Relaxed surfaces of MgSc3Ir4 (Im-3m)

Miller indices refer to the conventional cell with roughly a = 6.4 Å. A slab's termination, or an adsorbate's site, needn't be the most stable one. Unless it was free, the lattice is the bulk crystal's, which may come from another functional.

A (110) slab (12 Ir, 3 Mg and 9 Sc atoms), relaxed in r2SCAN with the first 8 atoms held:
24
Lattice="5.5065 0 0 -1.8355 5.1915 0 0 0 26.14" pbc="T T F"
Mg 0 0 11.946
Ir 2.753 0 11.946
Ir -0.918 2.596 11.946
Sc 1.835 2.596 11.946
Ir 0.918 1.298 14.194
Sc 3.671 1.298 14.194
Sc 0 3.894 14.194
Ir 2.753 3.894 14.194
Sc 0 0 7.382
Mg 1.835 2.596 7.351
Ir 2.753 0 7.59
Ir -0.918 2.596 7.59
Ir 0.922 1.304 9.687
Sc 3.676 1.294 9.684
Sc -0.005 3.897 9.684
Ir 2.749 3.888 9.687
Sc 0 0 16.421
Mg 1.835 2.596 16.448
Ir 2.753 0 16.465
Ir -0.918 2.596 16.465
Ir 0.798 1.129 18.602
Ir 2.873 4.062 18.602
Sc 3.482 1.431 18.75
Sc 0.189 3.76 18.75

A (321) slab (28 Ir, 7 Mg and 21 Sc atoms), relaxed in r2SCAN with the first 24 atoms held:
56
Lattice="5.5065 0 0 -1.8355 13.7355 0 0 0 25.9456" pbc="T T F"
Sc 1.835 5.396 10.849
Ir 4.589 5.396 10.849
Ir 0.918 12.264 10.849
Sc 3.671 12.264 10.849
Mg 0 2.943 11.698
Ir 2.753 2.943 11.698
Ir -0.918 9.811 11.698
Sc 1.835 9.811 11.698
Ir 0.918 0.491 12.548
Sc 3.671 0.491 12.548
Sc 0 7.358 12.548
Ir 2.753 7.358 12.548
Ir 0.918 4.906 13.398
Sc 3.671 4.906 13.398
Mg 0 11.773 13.398
Ir 2.753 11.773 13.398
Sc 1.835 2.453 14.247
Ir 4.589 2.453 14.247
Ir 0.918 9.321 14.247
Sc 3.671 9.321 14.247
Sc 0 0 15.097
Ir 2.753 0 15.097
Ir -0.918 6.868 15.097
Mg 1.835 6.868 15.097
Sc -0.063 1.487 7.47
Sc 1.972 8.349 7.537
Ir 2.677 1.397 7.723
Ir -0.7 8.265 7.68
Sc -0.078 5.854 8.206
Mg 1.83 12.672 8.204
Ir 2.649 5.919 8.432
Ir -0.969 12.861 8.426
Ir 0.827 3.439 9.074
Sc 3.602 3.436 9.121
Sc -0.065 10.337 9.056
Ir 2.701 10.302 9.171
Ir 4.543 0.985 10.006
Ir 0.919 7.857 10.017
Sc 1.79 0.997 10.051
Mg 3.678 7.847 10.051
Sc 0.004 4.411 15.914
Ir 2.754 4.386 15.942
Ir -0.866 11.269 15.945
Sc 1.875 11.294 15.914
Ir 0.942 1.927 16.818
Mg 3.72 1.938 16.837
Ir 2.873 8.83 16.775
Sc 0.129 8.767 16.871
Ir 2.914 13.214 17.521
Ir 0.919 6.2 17.588
Sc 3.588 6.437 17.707
Sc 0.095 13.287 17.713
Ir 0.945 10.864 18.216
Ir 4.585 4.082 18.251
Sc 1.877 3.784 18.461
Mg 3.711 10.763 18.484

A (411) slab (28 Ir, 7 Mg and 21 Sc atoms), relaxed in r2SCAN with the first 20 atoms held:
56
Lattice="8.992 0 0 -4.496 9.5375 0 0 0 25.3907" pbc="T T F"
Sc 2.248 0 11.197
Sc 6.744 0 11.197
Ir 0 4.769 11.197
Ir 4.496 4.769 11.197
Sc 0 2.119 11.946
Mg 4.496 2.119 11.946
Ir -2.248 6.888 11.946
Ir 2.248 6.888 11.946
Sc 2.248 4.239 12.695
Sc 6.744 4.239 12.695
Ir 0 9.008 12.695
Ir 4.496 9.008 12.695
Ir 2.248 1.59 13.445
Ir 6.744 1.59 13.445
Mg 0 6.358 13.445
Sc 4.496 6.358 13.445
Ir 0 3.709 14.194
Ir 4.496 3.709 14.194
Sc -2.248 8.478 14.194
Sc 2.248 8.478 14.194
Mg -0.072 8.309 7.563
Ir 2.211 3.775 7.764
Sc 6.847 0.938 8.225
Sc 2.131 1.123 8.176
Ir 0.123 5.81 8.395
Ir 4.51 5.902 8.465
Sc 4.461 3.251 8.9
Mg -0.036 3.174 8.989
Ir -2.314 8.044 8.997
Ir 2.264 8.099 8.962
Ir 4.484 0.596 9.56
Sc -2.22 5.347 9.581
Ir 0.001 0.522 9.657
Sc 2.28 5.392 9.728
Ir 2.248 2.65 10.433
Ir 6.718 2.637 10.352
Sc -0.016 7.445 10.423
Mg 4.502 7.462 10.504
Sc 4.489 1.02 14.874
Mg 0.014 1.054 14.92
Ir -2.265 5.836 14.965
Ir 2.29 5.842 15.034
Sc 6.709 3.11 15.67
Sc 2.234 3.105 15.811
Ir 0.012 7.923 15.79
Ir 4.519 7.945 15.825
Ir 2.3 0.412 16.436
Sc 0.029 5.326 16.364
Ir 6.766 0.398 16.455
Mg 4.514 5.222 16.507
Ir 4.498 2.41 16.929
Ir -0.124 2.781 17.068
Sc -2.187 7.362 17.243
Sc 2.233 7.537 17.178
Ir -2.058 4.714 17.649
Sc 0.092 0.356 17.775

A (431) slab (36 Ir, 9 Mg and 27 Sc atoms), relaxed in r2SCAN with the first 28 atoms held:
72
Lattice="5.5065 0 0 1.8355 18.7183 0 0 0 26.1227" pbc="T T F"
Sc 1.835 4.68 11.191
Ir 4.589 4.68 11.191
Ir 2.753 14.039 11.191
Sc 5.506 14.039 11.191
Ir 2.753 2.16 11.814
Mg 5.506 2.16 11.814
Sc 3.671 11.519 11.814
Ir 6.424 11.519 11.814
Sc 1.835 8.999 12.438
Ir 4.589 8.999 12.438
Ir 2.753 18.358 12.438
Sc 5.506 18.358 12.438
Ir 2.753 6.479 13.061
Sc 5.506 6.479 13.061
Mg 3.671 15.839 13.061
Ir 6.424 15.839 13.061
Ir 0.918 3.96 13.685
Sc 3.671 3.96 13.685
Sc 1.835 13.319 13.685
Ir 4.589 13.319 13.685
Sc 1.835 1.44 14.308
Ir 4.589 1.44 14.308
Ir 2.753 10.799 14.308
Mg 5.506 10.799 14.308
Ir 0.918 8.279 14.932
Sc 3.671 8.279 14.932
Sc 1.835 17.638 14.932
Ir 4.589 17.638 14.932
Sc 5.45 1.08 7.477
Ir 2.699 0.94 7.716
Mg 5.56 17.182 7.985
Sc 1.98 7.929 8.181
Ir 2.783 17.349 8.221
Ir 4.827 7.817 8.302
Sc 5.444 5.367 8.605
Sc 3.604 14.761 8.612
Ir 2.672 5.415 8.837
Ir 6.334 14.738 8.835
Ir 0.836 2.879 9.248
Mg 1.822 12.2 9.212
Sc 3.605 2.877 9.284
Ir 4.536 12.37 9.422
Sc 5.43 9.786 9.849
Sc 1.794 0.366 10.005
Ir 4.555 0.36 9.951
Ir 2.693 9.74 9.974
Ir 0.918 7.209 10.589
Mg 3.677 7.201 10.622
Sc 1.816 16.541 10.55
Ir 4.571 16.555 10.563
Ir 2.801 15.101 15.546
Sc 5.544 15.126 15.52
Mg 1.836 5.76 15.551
Ir 4.593 5.765 15.557
Sc 5.483 3.226 16.14
Ir 2.727 3.221 16.173
Sc 3.811 12.512 16.247
Ir 6.547 12.578 16.159
Ir 0.939 0.687 16.814
Ir 4.631 9.883 16.759
Mg 3.721 0.704 16.861
Sc 1.779 10.138 16.86
Ir 2.908 7.658 17.307
Ir 6.571 16.901 17.291
Sc 5.683 7.465 17.515
Sc 3.759 16.958 17.496
Ir 4.592 14.506 17.77
Ir 0.794 4.879 17.964
Mg 1.86 14.366 18.019
Sc 3.469 5.159 18.083
Ir 4.518 2.785 18.457
Sc 1.86 2.384 18.623

A (431) slab (36 Ir, 9 Mg and 27 Sc atoms), relaxed in r2SCAN with the first 32 atoms held:
72
Lattice="5.5065 0 0 1.8355 18.7183 0 0 0 25.4992" pbc="T T F"
Sc 1.835 4.68 10.567
Ir 4.589 4.68 10.567
Ir 2.753 14.039 10.567
Sc 5.506 14.039 10.567
Ir 2.753 2.16 11.191
Mg 5.506 2.16 11.191
Sc 3.671 11.519 11.191
Ir 6.424 11.519 11.191
Sc 1.835 8.999 11.814
Ir 4.589 8.999 11.814
Ir 2.753 18.358 11.814
Sc 5.506 18.358 11.814
Ir 2.753 6.479 12.438
Sc 5.506 6.479 12.438
Mg 3.671 15.839 12.438
Ir 6.424 15.839 12.438
Ir 0.918 3.96 13.061
Sc 3.671 3.96 13.061
Sc 1.835 13.319 13.061
Ir 4.589 13.319 13.061
Sc 1.835 1.44 13.685
Ir 4.589 1.44 13.685
Ir 2.753 10.799 13.685
Mg 5.506 10.799 13.685
Ir 0.918 8.279 14.308
Sc 3.671 8.279 14.308
Sc 1.835 17.638 14.308
Ir 4.589 17.638 14.308
Mg 1.835 5.759 14.932
Ir 4.589 5.759 14.932
Ir 2.753 15.119 14.932
Sc 5.506 15.119 14.932
Mg 5.506 17.31 7.481
Sc 2.017 7.884 7.554
Ir 4.852 7.841 7.666
Ir 2.766 17.147 7.719
Sc 5.443 5.402 7.989
Sc 3.643 14.733 8.017
Ir 2.706 5.346 8.211
Ir 6.364 14.776 8.224
Sc 3.719 2.816 8.637
Mg 1.806 12.207 8.588
Ir 0.902 3.007 8.759
Ir 4.529 12.312 8.816
Sc 1.711 0.423 9.249
Sc 5.457 9.77 9.234
Ir 4.478 0.377 9.345
Ir 2.712 9.739 9.336
Ir 0.93 7.215 9.962
Mg 3.685 7.194 9.989
Sc 1.813 16.549 9.984
Ir 4.557 16.579 9.954
Ir 2.734 3.213 15.549
Sc 5.493 3.223 15.519
Sc 3.712 12.576 15.497
Ir 6.452 12.592 15.553
Ir 0.946 0.658 16.193
Mg 3.721 0.701 16.23
Sc 1.901 10.081 16.206
Ir 4.687 10.026 16.266
Ir 2.939 7.606 16.68
Ir 6.554 16.913 16.666
Sc 5.677 7.502 16.888
Sc 3.756 16.941 16.894
Ir 0.82 4.889 17.34
Ir 4.563 14.327 17.269
Sc 3.505 5.121 17.463
Mg 1.791 14.479 17.514
Ir 4.537 2.764 17.834
Ir 2.806 12.007 17.783
Sc 1.863 2.37 17.994
Sc 5.555 11.856 18.019

A (211) slab (16 Ir, 4 Mg and 12 Sc atoms), relaxed in r2SCAN with the first 16 atoms held:
32
Lattice="5.5065 0 0 0 8.992 0 0 0 23.9852" pbc="T T F"
Sc 0 0 10.046
Ir 2.753 0 10.046
Mg 0 4.496 10.046
Ir 2.753 4.496 10.046
Ir 0.918 2.248 11.344
Sc 3.671 2.248 11.344
Ir 0.918 6.744 11.344
Sc 3.671 6.744 11.344
Mg 1.835 0 12.642
Ir 4.589 0 12.642
Sc 1.835 4.496 12.642
Ir 4.589 4.496 12.642
Sc 0 2.248 13.939
Ir 2.753 2.248 13.939
Sc 0 6.744 13.939
Ir 2.753 6.744 13.939
Mg 3.548 0 7.413
Sc 3.727 4.496 7.479
Ir 1.022 4.496 7.637
Ir 0.733 0 7.674
Sc 1.746 2.251 8.683
Ir 4.472 2.252 8.728
Sc 1.746 6.741 8.683
Ir 4.472 6.74 8.728
Ir 1.048 0 15.346
Sc 3.76 0 15.264
Ir 0.972 4.496 15.286
Mg 3.728 4.496 15.256
Ir 4.842 2.243 16.336
Ir 4.842 6.749 16.336
Sc 1.966 2.298 16.544
Sc 1.966 6.694 16.544

A (211) slab (16 Ir, 4 Mg and 12 Sc atoms), relaxed in r2SCAN:
32
Lattice="5.5065 0 0 0 8.992 0 0 0 25.2831" pbc="T T F"
Sc 5.424 2.189 7.504
Ir 2.673 2.309 7.767
Sc 3.652 4.569 8.679
Mg 3.592 8.9 8.659
Ir 0.805 4.345 8.778
Ir 0.799 0.11 8.862
Sc 1.689 6.718 9.922
Ir 4.473 6.748 10.023
Sc 1.766 2.276 10.143
Ir 4.49 2.258 10.082
Sc 5.463 0.009 11.335
Ir 2.744 4.54 11.316
Ir 2.724 8.969 11.317
Mg 5.476 4.498 11.356
Sc 3.68 6.749 12.586
Ir 0.951 6.751 12.57
Ir 0.885 2.255 12.713
Sc 3.662 2.253 12.697
Mg 1.866 0.002 13.927
Sc 1.879 4.505 13.948
Ir 4.598 0.044 13.967
Ir 4.618 4.473 13.966
Sc 0.07 6.772 15.14
Ir 2.852 6.754 15.201
Ir 2.868 2.252 15.26
Sc 0.146 2.222 15.361
Ir 1.037 4.606 16.422
Ir 1.03 8.841 16.505
Sc 3.69 0.073 16.604
Mg 3.75 4.404 16.624
Ir 4.669 6.805 17.516
Sc 1.918 6.685 17.779
